Relaxed crystal structures

Na3LaMn3O3(AsO4)3 (P63/m), relaxed in r2SCAN+U:
{"group": "P6_3/m", "cell": {"a": 11.192, "c": 6.073}, "sites": [["Na", "6h", 0.0982, 0.2592, 0.25], ["La", "2c", "1/3", "2/3", 0.25], ["Mn", "6g", 0.5, 0, 0], ["As", "6h", 0.395, 0.2137, 0.25], ["O", "6h", 0.0846, 0.6109, 0.25], ["O", "6h", 0.2257, 0.1508, 0.25], ["O", "6h", 0.419, 0.0764, 0.25], ["O", "12i", 0.1679, 0.4768, 0.5215]]}

NaMn4O8 (I4/m), relaxed in r2SCAN+U:
{"group": "I4/m", "cell": {"a": 9.724, "c": 2.936}, "sites": [["Na", "2a", 0, 0, 0], ["Mn", "8h", 0.3504, 0.1677, 0], ["O", "8h", 0.1524, 0.199, 0], ["O", "8h", 0.544, 0.1645, 0]]}

NaMn4O8 (P2), relaxed in r2SCAN+U:
{"group": "P2", "cell": {"a": 9.378, "b": 5.874, "c": 9.916, "beta": 91.55}, "sites": [["Na", "1a", 0, 0, 0], ["Na", "1a", 0, 0.4932, 0], ["Na", "1d", 0.5, 0.0031, 0.5], ["Na", "1d", 0.5, 0.5027, 0.5], ["Mn", "2e", 0.1516, 0.0913, 0.3363], ["Mn", "2e", 0.1563, 0.5917, 0.335], ["Mn", "2e", 0.1696, 0.3331, 0.6475], ["Mn", "2e", 0.1722, 0.8306, 0.6469], ["Mn", "2e", 0.3268, 0.0931, 0.8538], ["Mn", "2e", 0.3328, 0.5942, 0.8566], ["Mn", "2e", 0.3447, 0.3488, 0.1638], ["Mn", "2e", 0.3449, 0.8513, 0.1648], ["O", "2e", 0.0427, 0.5849, 0.6495], ["O", "2e", 0.0459, 0.0828, 0.6401], ["O", "2e", 0.1449, 0.8375, 0.2065], ["O", "2e", 0.1478, 0.3662, 0.1974], ["O", "2e", 0.1807, 0.3137, 0.8385], ["O", "2e", 0.1853, 0.3464, 0.4565], ["O", "2e", 0.1878, 0.8249, 0.462], ["O", "2e", 0.1947, 0.8437, 0.8436], ["O", "2e", 0.3053, 0.5825, 0.661], ["O", "2e", 0.3069, 0.098, 0.0443], ["O", "2e", 0.3077, 0.0871, 0.6586], ["O", "2e", 0.3232, 0.5988, 0.0468], ["O", "2e", 0.3508, 0.0989, 0.2932], ["O", "2e", 0.3566, 0.5968, 0.2941], ["O", "2e", 0.4562, 0.3368, 0.8536], ["O", "2e", 0.4653, 0.8686, 0.8531]]}

Na2Mn9O18 (Pbam), relaxed in r2SCAN+U:
{"group": "Pbam", "cell": {"a": 9.01, "b": 24.471, "c": 2.856}, "sites": [["Na", "4g", 0.1809, 0.2053, 0], ["Mn", "2c", 0, 0.5, 0], ["Mn", "4h", 0.3446, 0.0845, 0.5], ["Mn", "4g", -0.0048, 0.101, 0], ["Mn", "4g", 0.0088, 0.3127, 0], ["Mn", "4h", 0.3426, 0.3121, 0.5], ["O", "4h", 0.3613, 0.0069, 0.5], ["O", "4g", 0.2113, 0.0895, 0], ["O", "4h", 0.0317, 0.1569, 0.5], ["O", "4h", 0.3809, 0.1624, 0.5], ["O", "4h", 0.1354, 0.2885, 0.5], ["O", "4g", 0.3886, 0.2635, 0], ["O", "4g", 0.3042, 0.3619, 0], ["O", "4g", 0.4868, 0.0782, 0], ["O", "4h", 0.4593, 0.4418, 0.5]]}

Na5Mn24O48 (P4/m), relaxed in r2SCAN+U:
{"group": "P4/m", "cell": {"a": 9.743, "c": 8.743}, "sites": [["Na", "1a", 0, 0, 0], ["Na", "2g", 0, 0, 0.3347], ["Na", "2h", 0.5, 0.5, 0.2389], ["Mn", "4j", 0.3505, 0.1674, 0], ["Mn", "8l", 0.3496, 0.1666, 0.3341], ["Mn", "4k", 0.1512, 0.3317, 0.5], ["Mn", "8l", 0.1492, 0.3316, 0.1667], ["O", "4j", 0.1486, 0.2005, 0], ["O", "8l", 0.1526, 0.1972, 0.3367], ["O", "4j", 0.5443, 0.162, 0], ["O", "8l", 0.5436, 0.1652, 0.334], ["O", "4k", 0.345, 0.2976, 0.5], ["O", "8l", 0.3454, 0.2988, 0.1692], ["O", "4k", 0.9576, 0.3365, 0.5], ["O", "8l", 0.9559, 0.3344, 0.1679]]}

Na5Mn24O48 (P4/m), relaxed in r2SCAN:
{"group": "P4/m", "cell": {"a": 9.716, "c": 8.593}, "sites": [["Na", "1a", 0, 0, 0], ["Na", "2g", 0, 0, 0.335], ["Na", "2h", 0.5, 0.5, 0.2447], ["Mn", "4j", 0.3508, 0.1653, 0], ["Mn", "8l", 0.351, 0.1667, 0.334], ["Mn", "4k", 0.1517, 0.3316, 0.5], ["Mn", "8l", 0.1489, 0.3286, 0.1661], ["O", "4j", 0.1422, 0.1996, 0], ["O", "8l", 0.1531, 0.196, 0.3378], ["O", "4j", 0.5489, 0.1616, 0], ["O", "8l", 0.5445, 0.1657, 0.3331], ["O", "4k", 0.346, 0.2979, 0.5], ["O", "8l", 0.3445, 0.298, 0.1697], ["O", "4k", 0.9589, 0.3402, 0.5], ["O", "8l", 0.9571, 0.3362, 0.1708]]}

Na2Mn3(AsO4)3 (C2/c), relaxed in r2SCAN+U:
{"group": "C2/c", "cell": {"a": 11.987, "b": 13.067, "c": 6.806, "beta": 113.66}, "sites": [["Na", "4b", 0, 0.5, 0], ["Na", "4e", 0, 1.0085, 0.25], ["Mn", "4e", 0, 0.2718, 0.25], ["Mn", "8f", 0.2848, 0.6576, 0.3756], ["As", "4e", 0, 0.7116, 0.25], ["As", "8f", 0.2309, 0.8894, 0.1241], ["O", "8f", 0.4594, 0.7159, 0.5238], ["O", "8f", 0.1088, 0.6268, 0.2579], ["O", "8f", 0.3423, 0.6686, 0.1185], ["O", "8f", 0.12, 0.4019, 0.3162], ["O", "8f", 0.2155, 0.8158, 0.3185], ["O", "8f", 0.3424, 0.502, 0.3934]]}

NaMn4O8 (P1), relaxed in r2SCAN+U:
{"group": "P1", "cell": {"a": 5.733, "b": 9.426, "c": 10.217, "alpha": 91.87, "beta": 90.21, "gamma": 90.01}, "sites": [["Na", "1a", 0, 0, 0], ["Na", "1a", 0.2414, 0.5664, 0.4818], ["Na", "1a", 0.4885, 0.0552, 0.1411], ["Na", "1a", 0.7414, 0.4936, 0.6497], ["Mn", "1a", 0.2372, 0.3818, 0.2293], ["Mn", "1a", 0.2376, 0.6721, 0.9038], ["Mn", "1a", 0.2377, 0.8802, 0.4159], ["Mn", "1a", 0.239, 0.185, 0.72], ["Mn", "1a", 0.4825, 0.7157, 0.2046], ["Mn", "1a", 0.4848, 0.3437, 0.933], ["Mn", "1a", 0.4894, 0.202, 0.4161], ["Mn", "1a", 0.4917, 0.8587, 0.724], ["Mn", "1a", 0.7374, 0.3866, 0.2383], ["Mn", "1a", 0.7366, 0.6778, 0.9026], ["Mn", "1a", 0.7369, 0.869, 0.4175], ["Mn", "1a", 0.7382, 0.187, 0.723], ["Mn", "1a", 0.9848, 0.7194, 0.2046], ["Mn", "1a", 0.9863, 0.3437, 0.9336], ["Mn", "1a", 0.9918, 0.1986, 0.4105], ["Mn", "1a", 0.9935, 0.8568, 0.7248], ["O", "1a", 0.234, 0.5925, 0.2108], ["O", "1a", 0.2375, 0.2107, 0.9354], ["O", "1a", 0.2384, 0.231, 0.5261], ["O", "1a", 0.2378, 0.469, 0.9311], ["O", "1a", 0.2395, 0.8514, 0.202], ["O", "1a", 0.2407, 0.876, 0.8467], ["O", "1a", 0.2421, 0.1742, 0.293], ["O", "1a", 0.2419, 0.8262, 0.6111], ["O", "1a", 0.4859, 0.7389, 0.3917], ["O", "1a", 0.4905, 0.7093, 0.0185], ["O", "1a", 0.4923, 0.3215, 0.7463], ["O", "1a", 0.4942, 0.3452, 0.1185], ["O", "1a", 0.4948, 0.3968, 0.3667], ["O", "1a", 0.4957, 0.0573, 0.7088], ["O", "1a", 0.4994, 0.0035, 0.4293], ["O", "1a", 0.5099, 0.6643, 0.7674], ["O", "1a", 0.7314, 0.8573, 0.2247], ["O", "1a", 0.7352, 0.1909, 0.2873], ["O", "1a", 0.7364, 0.4768, 0.9228], ["O", "1a", 0.736, 0.5842, 0.2125], ["O", "1a", 0.7377, 0.2035, 0.9158], ["O", "1a", 0.7418, 0.8322, 0.6016], ["O", "1a", 0.7421, 0.8713, 0.8513], ["O", "1a", 0.7426, 0.2309, 0.5383], ["O", "1a", 0.9699, 0.7238, 0.0237], ["O", "1a", 0.9724, 0.3451, 0.1161], ["O", "1a", 0.9799, 0.0025, 0.431], ["O", "1a", 0.9847, 0.3212, 0.7471], ["O", "1a", 0.9856, 0.0567, 0.7135], ["O", "1a", 0.9881, 0.6616, 0.7761], ["O", "1a", 0.9888, 0.74, 0.3918], ["O", "1a", 0.993, 0.3959, 0.3609]]}

NaMn4O8 (P41), relaxed in r2SCAN+U:
{"group": "P4_1", "cell": {"a": 9.862, "c": 5.776}, "sites": [["Na", "4a", 0.0477, 0.427, 0], ["Mn", "4a", 0.8621, 0.175, 0.9966], ["Mn", "4a", 0.8651, 0.1792, 0.4971], ["Mn", "4a", 0.6657, 0.3456, 0.2362], ["Mn", "4a", 0.6632, 0.3445, 0.7388], ["O", "4a", 0.6753, 0.2083, 1.0037], ["O", "4a", 0.6757, 0.2153, 0.491], ["O", "4a", 0.0548, 0.1589, 0.9993], ["O", "4a", 0.0555, 0.1565, 0.4945], ["O", "4a", 0.8681, 0.3087, 0.243], ["O", "4a", 0.8736, 0.3044, 0.7487], ["O", "4a", 0.4748, 0.3263, 0.2315], ["O", "4a", 0.4643, 0.3279, 0.7377]]}

NaMn4O8 (P42/m), relaxed in r2SCAN+U:
{"group": "P4_2/m", "cell": {"a": 13.968, "c": 2.864}, "sites": [["Na", "4j", 0.8185, 0.2526, 0.5], ["Mn", "4j", 0.6519, 0.0178, 0], ["Mn", "4j", 0.8458, 0.0354, 0.5], ["Mn", "4j", 0.5095, 0.833, 0.5], ["Mn", "4j", 0.5205, 0.6552, 0], ["O", "4j", 0.5796, 0.8831, 0], ["O", "4j", 0.7942, 0.1093, 0], ["O", "4j", 0.729, 0.9636, 0.5], ["O", "4j", 0.9586, 0.1101, 0.5], ["O", "4j", 0.4166, 0.9267, 0.5], ["O", "4j", 0.5879, 0.7176, 0.5], ["O", "4j", 0.4455, 0.7666, 0], ["O", "4j", 0.6043, 0.5493, 0]]}

NaMn4O8 (P42/m), relaxed in HSE06:
{"group": "P4_2/m", "cell": {"a": 13.947, "c": 2.844}, "sites": [["Na", "4j", 0.8195, 0.2524, 0.5], ["Mn", "4j", 0.6522, 0.0184, 0], ["Mn", "4j", 0.8461, 0.0355, 0.5], ["Mn", "4j", 0.5086, 0.8326, 0.5], ["Mn", "4j", 0.5193, 0.6552, 0], ["O", "4j", 0.5779, 0.8828, 0], ["O", "4j", 0.7957, 0.109, 0], ["O", "4j", 0.729, 0.965, 0.5], ["O", "4j", 0.9589, 0.1098, 0.5], ["O", "4j", 0.4157, 0.9257, 0.5], ["O", "4j", 0.586, 0.7173, 0.5], ["O", "4j", 0.4454, 0.7661, 0], ["O", "4j", 0.6039, 0.5499, 0]]}
